Relaxed structures: GeGa2O4

In GeGa2O4, one Ga atom in 12 was replaced by Al, Cd or Sn. All runs used one cell of 42 atoms, in which the atoms and the lattice relaxed.

GeGa2O4 (Ama2), relaxed in HSE06:
{"group": "Ama2", "cell": {"a": 8.318, "b": 9.876, "c": 5.092}, "sites": [["Ga", "8c", 0.0504, 0.3339, 0.4996], ["Ge", "4b", 0.25, 0.4149, 0.0101], ["O", "4a", 0, 0, 0.8929], ["O", "4b", 0.25, 0.3107, 0.3245], ["O", "8c", 0.0786, 0.3004, 0.8542]]}

Al substituting for Ga in GeGa2O4 (Ama2), 1 in 12, relaxed in HSE06:
42
Lattice="8.3003 -0.0058 0.0011 0.0043 -4.9361 7.6275 0.0023 -4.9231 -7.6192" pbc="T T T"
Ge 2.076 -5.773 -5.026
Ge 6.248 -4.067 -5.038
O 2.077 -6.802 -3.428
O 6.229 -3.059 -3.433
O 0.008 -4.924 -3.094
O 4.146 -4.931 -3.087
Ga 7.902 -3.281 -2.562
Ga 0.416 -6.563 -2.541
Ga 3.732 -6.571 -2.535
Ga 4.571 -3.291 -2.549
O 6.231 -7.988 -0.875
O 2.064 -1.873 -0.904
O 7.649 -2.96 -0.757
O 0.655 -6.881 -0.734
O 3.495 -6.887 -0.725
O 4.801 -2.965 -0.741
Ga 4.568 -8.22 0.004
Ga 7.888 -8.208 0.022
Ge 6.222 -4.095 0.032
Ga 0.414 -1.637 0.006
Ga 3.722 -1.638 -0.008
Ge 2.071 -5.755 0.076
O 6.242 -3.097 1.648
O 2.041 -6.791 1.685
O 4.804 -7.89 1.808
O 7.688 -7.84 1.826
O 0.663 -2.004 1.8
O 3.511 -1.966 1.8
O 4.126 -4.93 1.982
O 0.022 -5.001 2.126
Al 0.455 -6.593 2.534
Ga 3.724 -6.569 2.543
Ga 4.576 -3.3 2.537
Ga 7.899 -3.342 2.547
O 0.672 -6.915 4.271
O 3.509 -6.891 4.35
O 4.801 -2.976 4.345
O 7.642 -2.972 4.346
Ge 2.069 -5.771 5.124
Ge 6.231 -4.104 5.145
O 4.138 -4.932 7.074
O 8.299 -4.932 7.116

Al substituting for Ga in GeGa2O4 (Ama2), 1 in 12, relaxed in PBEsol:
42
Lattice="8.2773 -0.0096 0.0014 0.0069 -4.8421 7.6061 0.0044 -4.8287 -7.5976" pbc="T T T"
Ge 2.073 -5.562 -4.961
Ge 6.234 -4.095 -4.976
O 2.073 -6.698 -3.411
O 6.216 -2.979 -3.416
O 0.012 -4.83 -3.198
O 4.135 -4.839 -3.19
Ga 3.726 -6.456 -2.52
Ga 0.416 -6.446 -2.523
Ga 4.56 -3.222 -2.535
Ga 7.885 -3.214 -2.545
O 6.216 -7.815 -0.868
O 2.058 -1.866 -0.896
O 0.643 -6.687 -0.706
O 3.505 -6.694 -0.7
O 4.773 -2.973 -0.715
O 7.643 -2.975 -0.728
Ga 4.557 -8.056 0.011
Ga 7.87 -8.05 0.025
Ga 0.411 -1.615 0.012
Ga 3.711 -1.617 -0.001
Ge 2.075 -5.548 0.128
Ge 6.2 -4.116 0.081
O 6.223 -3.01 1.65
O 2.047 -6.687 1.689
O 4.785 -7.805 1.826
O 7.684 -7.76 1.841
O 0.646 -1.895 1.82
O 3.514 -1.866 1.818
O 4.118 -4.838 1.866
O 0.023 -4.901 2.005
Al 0.458 -6.479 2.529
Ga 3.725 -6.455 2.544
Ga 7.876 -3.266 2.546
Ga 4.561 -3.228 2.537
O 0.662 -6.724 4.28
O 3.522 -6.697 4.362
O 4.774 -2.984 4.356
O 7.633 -2.979 4.359
Ge 2.067 -5.568 5.156
Ge 6.214 -4.125 5.176
O 4.127 -4.84 6.943
O 8.275 -4.845 6.973

Al substituting for Ga in GeGa2O4 (Ama2), 1 in 12, relaxed in r2SCAN:
42
Lattice="8.2688 -0.0062 0.0009 0.0044 -4.8888 7.6047 0.0027 -4.8793 -7.5987" pbc="T T T"
Ge 2.069 -5.678 -5.001
Ge 6.225 -4.075 -5.013
O 2.069 -6.749 -3.424
O 6.207 -3.024 -3.427
O 0.01 -4.878 -3.121
O 4.132 -4.888 -3.117
Ga 7.873 -3.245 -2.55
Ga 0.416 -6.508 -2.53
Ga 3.718 -6.517 -2.525
Ga 4.555 -3.258 -2.539
O 6.206 -7.908 -0.879
O 2.055 -1.867 -0.907
O 0.654 -6.795 -0.722
O 3.482 -6.801 -0.713
O 4.782 -2.964 -0.728
O 7.619 -2.957 -0.743
Ga 4.551 -8.141 0.006
Ga 7.856 -8.128 0.023
Ge 6.198 -4.099 0.046
Ga 0.413 -1.627 0.009
Ga 3.706 -1.63 -0.006
Ge 2.066 -5.661 0.084
O 6.217 -3.053 1.638
O 2.036 -6.732 1.676
O 4.787 -7.842 1.812
O 7.658 -7.792 1.829
O 0.661 -1.958 1.807
O 3.496 -1.925 1.805
O 4.117 -4.885 1.939
O 0.014 -4.952 2.082
Al 0.453 -6.536 2.526
Ga 3.713 -6.514 2.537
Ga 4.56 -3.264 2.533
Ga 7.866 -3.3 2.542
O 0.67 -6.827 4.266
O 3.498 -6.804 4.347
O 4.783 -2.973 4.344
O 7.611 -2.964 4.345
Ge 2.062 -5.677 5.118
Ge 6.208 -4.107 5.14
O 4.122 -4.887 7.016
O 8.269 -4.885 7.053

Cd substituting for Ga in GeGa2O4 (Ama2), 1 in 12, spin-polarized, relaxed in HSE06:
42
Lattice="8.3531 0.0323 -0.0131 -0.0286 -4.7727 7.5603 -0.0079 -5.128 -7.7868" pbc="T T T"
Ge 2.088 -5.889 -5.25
Ge 6.246 -4.312 -5.092
O 2.065 -6.891 -3.627
O 6.277 -3.157 -3.524
O 4.201 -5.033 -3.167
O 8.292 -5.019 -3.149
Ga 0.427 -6.695 -2.683
Ga 3.737 -6.685 -2.732
Ga 4.635 -3.401 -2.609
Ga 7.919 -3.367 -2.613
O 6.237 -8.035 -1.112
O 0.644 -7.026 -0.875
O 3.493 -7.043 -0.938
O 2.157 -1.893 -0.942
O 4.87 -3.086 -0.781
O 7.69 -2.988 -0.776
Ga 4.607 -8.314 -0.16
Ga 7.887 -8.337 -0.202
Ge 2.125 -5.845 -0.222
Ga 0.481 -1.652 -0.133
Ga 3.811 -1.713 -0.051
Ge 6.417 -3.894 0.272
O 2.189 -6.537 1.464
O 7.77 -4.48 1.522
O 7.578 -8.112 1.57
O 4.799 -7.923 1.628
O 6.093 -2.624 1.578
O 3.373 -2.033 1.735
O 0.616 -1.798 1.722
O 4.602 -4.919 1.948
Cd 0.141 -6.355 2.341
Ga 3.824 -6.507 2.353
Ga 4.532 -3.23 2.529
Ga 7.749 -2.895 2.483
O 3.526 -6.869 4.166
O 4.786 -2.902 4.313
O 7.693 -2.829 4.293
O 0.614 -6.811 4.388
Ge 2.068 -5.761 4.92
Ge 6.25 -4.019 5.144
O 8.289 -4.789 6.848
O 4.345 -4.859 7.071

Cd substituting for Ga in GeGa2O4 (Ama2), 1 in 12, spin-polarized, relaxed in PBEsol:
42
Lattice="8.3285 -0.0186 0.0154 0.026 -4.5978 7.4802 -0.0034 -5.1329 -7.8256" pbc="T T T"
Ge 2.086 -5.799 -5.33
Ge 6.24 -4.443 -5.003
O 2.073 -6.818 -3.704
O 6.279 -3.141 -3.531
O 8.178 -5.056 -3.278
O 4.184 -4.956 -3.327
Ga 0.433 -6.646 -2.764
Ga 3.752 -6.615 -2.82
Ga 4.627 -3.36 -2.627
Ga 7.89 -3.428 -2.576
O 6.296 -7.873 -1.18
O 3.547 -6.886 -1
O 0.712 -6.913 -0.944
O 2.145 -1.806 -0.948
O 4.8 -3.113 -0.788
O 7.669 -3.095 -0.752
Ge 2.158 -5.682 -0.33
Ga 7.907 -8.262 -0.249
Ga 4.678 -8.154 -0.229
Ga 0.434 -1.661 -0.175
Ga 3.811 -1.685 -0.078
Ge 6.306 -3.986 0.356
O 2.257 -6.336 1.387
O 7.682 -8.128 1.54
O 6.13 -2.533 1.549
O 4.858 -7.801 1.562
O 7.723 -4.51 1.569
O 3.387 -1.946 1.72
O 0.633 -1.741 1.683
O 4.728 -4.758 1.765
Ga 3.91 -6.354 2.239
Cd 0.217 -6.301 2.271
Ga 4.586 -3.095 2.53
Ga 7.756 -2.903 2.493
O 3.618 -6.602 4.073
O 0.699 -6.657 4.323
O 4.77 -2.87 4.319
O 7.728 -2.875 4.304
Ge 2.109 -5.525 4.811
Ge 6.277 -4.065 5.237
O 8.165 -4.7 6.708
O 4.488 -4.683 6.915

Cd substituting for Ga in GeGa2O4 (Ama2), 1 in 12, spin-polarized, relaxed in r2SCAN:
42
Lattice="8.3063 0.0242 -0.0056 -0.017 -4.7582 7.5451 -0.0101 -5.0843 -7.7535" pbc="T T T"
Ge 2.075 -5.816 -5.212
Ge 6.203 -4.326 -5.061
O 2.055 -6.853 -3.605
O 6.246 -3.132 -3.518
O 4.159 -4.993 -3.177
O 8.234 -5.009 -3.157
Ga 0.426 -6.664 -2.654
Ga 3.719 -6.643 -2.704
Ga 4.608 -3.369 -2.598
Ga 7.877 -3.36 -2.592
O 6.218 -7.98 -1.097
O 3.48 -6.983 -0.906
O 2.15 -1.868 -0.932
O 0.648 -6.967 -0.842
O 4.83 -3.091 -0.768
O 7.642 -2.993 -0.762
Ga 7.856 -8.301 -0.176
Ge 2.113 -5.779 -0.193
Ga 4.596 -8.259 -0.14
Ga 0.473 -1.647 -0.129
Ga 3.797 -1.703 -0.037
Ge 6.365 -3.914 0.281
O 2.175 -6.493 1.486
O 7.747 -4.473 1.522
O 7.56 -8.122 1.601
O 6.064 -2.606 1.574
O 4.785 -7.894 1.65
O 3.35 -2.015 1.745
O 0.61 -1.768 1.727
O 4.607 -4.893 1.918
Ga 3.814 -6.47 2.361
Cd 0.117 -6.33 2.37
Ga 4.513 -3.209 2.534
Ga 7.71 -2.892 2.489
O 3.526 -6.805 4.177
O 4.77 -2.908 4.319
O 7.661 -2.859 4.301
O 0.635 -6.779 4.404
Ge 2.069 -5.7 4.926
Ge 6.224 -4.046 5.142
O 8.252 -4.784 6.807
O 4.35 -4.845 7.037

Sn substituting for Ga in GeGa2O4 (Ama2), 1 in 12, spin-polarized, relaxed in HSE06:
42
Lattice="8.2166 0.0218 0.0135 -0.0035 -5.0624 7.663 -0.0239 -5.0345 -7.652" pbc="T T T"
Ge 6.104 -4.243 -5.052
Ge 2.086 -5.861 -5.021
O 2.006 -6.929 -3.441
O 6.153 -3.18 -3.45
O 7.474 -7.879 -3.297
O 4.15 -5.124 -2.987
O 0.084 -4.972 -3.029
Ga 3.661 -6.771 -2.526
Ga 0.371 -6.645 -2.513
Ga 4.5 -3.438 -2.543
Ga 7.808 -3.323 -2.52
O 6.114 -8.224 -0.918
O 2.074 -1.925 -0.881
O 3.4 -7.191 -0.736
O 0.557 -7.038 -0.714
O 4.752 -3.084 -0.731
O 7.551 -2.931 -0.717
Ga 4.48 -8.509 0.007
Ga 7.787 -8.459 -0.05
Ga 3.716 -1.734 0.035
Ga 0.414 -1.595 -0.044
Ge 2.056 -5.959 0.057
Ge 6.2 -4.133 0.051
O 1.929 -6.926 1.682
O 6.136 -3.179 1.69
O 7.52 -8.278 1.766
O 4.679 -8.142 1.814
O 3.414 -2.123 1.817
O 0.549 -1.725 1.797
O 4.15 -5.162 2.055
O 0.547 -4.59 2.086
Ga 3.617 -6.795 2.557
Sn 0.026 -6.459 2.557
Ga 4.446 -3.482 2.556
Ga 7.816 -3.114 2.552
O 3.439 -7.176 4.365
O 0.627 -7.031 4.436
O 4.694 -3.098 4.355
Ge 6.19 -4.127 5.088
Ge 2.106 -5.951 5.182
O 0.094 -5.032 6.953
O 4.185 -5.161 7.193

Sn substituting for Ga in GeGa2O4 (Ama2), 1 in 12, spin-polarized, relaxed in PBEsol:
42
Lattice="8.2231 0.0062 0.032 0.0236 -5.147 7.7671 -0.0326 -4.7177 -7.493" pbc="T T T"
Ge 6.078 -4.071 -4.988
Ge 2.067 -5.463 -4.648
O 6.197 -3.063 -3.346
O 2.059 -6.776 -3.219
O 0.128 -4.908 -3.018
O 4.031 -4.896 -2.983
Ga 4.52 -3.245 -2.459
Ga 7.855 -3.28 -2.42
Ga 0.429 -6.529 -2.292
Ga 3.687 -6.521 -2.271
O 2.102 -1.919 -0.783
O 6.168 -8.043 -0.706
O 4.776 -3.001 -0.635
O 7.58 -2.954 -0.61
O 3.486 -6.87 -0.482
O 0.566 -6.802 -0.484
Ga 0.443 -1.6 0.05
Ge 6.189 -4.142 0.115
Ga 3.733 -1.654 0.135
Ga 7.839 -8.263 0.169
Ga 4.507 -8.248 0.199
Ge 2.021 -5.609 0.433
O 0.376 -4.664 1.808
O 6.129 -3.171 1.76
O 1.905 -6.819 1.93
O 3.477 -1.985 1.924
O 0.55 -1.719 1.885
O 7.524 -8.127 1.989
O 4.698 -8.007 2.038
O 3.965 -5.047 2.075
Ga 4.446 -3.406 2.625
Ga 7.835 -3.162 2.567
Ga 3.595 -6.682 2.776
Sn 0.016 -6.388 2.866
O 4.765 -3.149 4.437
O 7.606 -3.094 4.408
O 3.559 -6.993 4.595
O 0.745 -7.081 4.671
Ge 6.199 -4.285 5.136
Ge 2.136 -5.857 5.484
O 0.18 -5.153 7.016
O 4.097 -5.193 7.171

Sn substituting for Ga in GeGa2O4 (Ama2), 1 in 12, spin-polarized, relaxed in r2SCAN:
42
Lattice="8.1566 0.0231 0.0023 -0.0148 -5.0002 7.6206 -0.0142 -5.0262 -7.645" pbc="T T T"
Ge 2.081 -5.803 -5.035
Ge 6.077 -4.276 -5.033
O 1.979 -6.897 -3.469
O 6.103 -3.159 -3.462
O 7.391 -7.805 -3.312
O 0.121 -4.907 -3.072
O 4.156 -5.13 -3.025
Ga 3.631 -6.765 -2.551
Ga 0.359 -6.581 -2.529
Ga 4.46 -3.442 -2.548
Ga 7.755 -3.275 -2.533
O 6.064 -8.154 -0.949
O 2.051 -1.919 -0.903
O 3.355 -7.161 -0.76
O 0.537 -6.943 -0.726
O 4.703 -3.118 -0.732
O 7.487 -2.906 -0.73
Ga 7.732 -8.379 -0.074
Ga 0.405 -1.565 -0.055
Ga 4.444 -8.473 -0.02
Ge 2.057 -5.888 0.023
Ge 6.165 -4.141 0.044
Ga 3.685 -1.749 0.023
O 1.898 -6.873 1.633
O 7.477 -8.242 1.746
O 6.09 -3.157 1.666
O 4.633 -8.125 1.787
O 3.369 -2.112 1.804
O 0.524 -1.649 1.788
O 4.146 -5.151 1.983
O 0.622 -4.499 2.134
Ga 3.577 -6.766 2.516
Sn -0.007 -6.369 2.496
Ga 4.4 -3.475 2.532
Ga 7.761 -3.053 2.539
O 3.386 -7.12 4.324
O 4.631 -3.118 4.334
O 0.593 -6.905 4.387
Ge 2.086 -5.85 5.129
Ge 6.15 -4.111 5.07
O 0.101 -4.939 6.88
O 4.192 -5.132 7.117
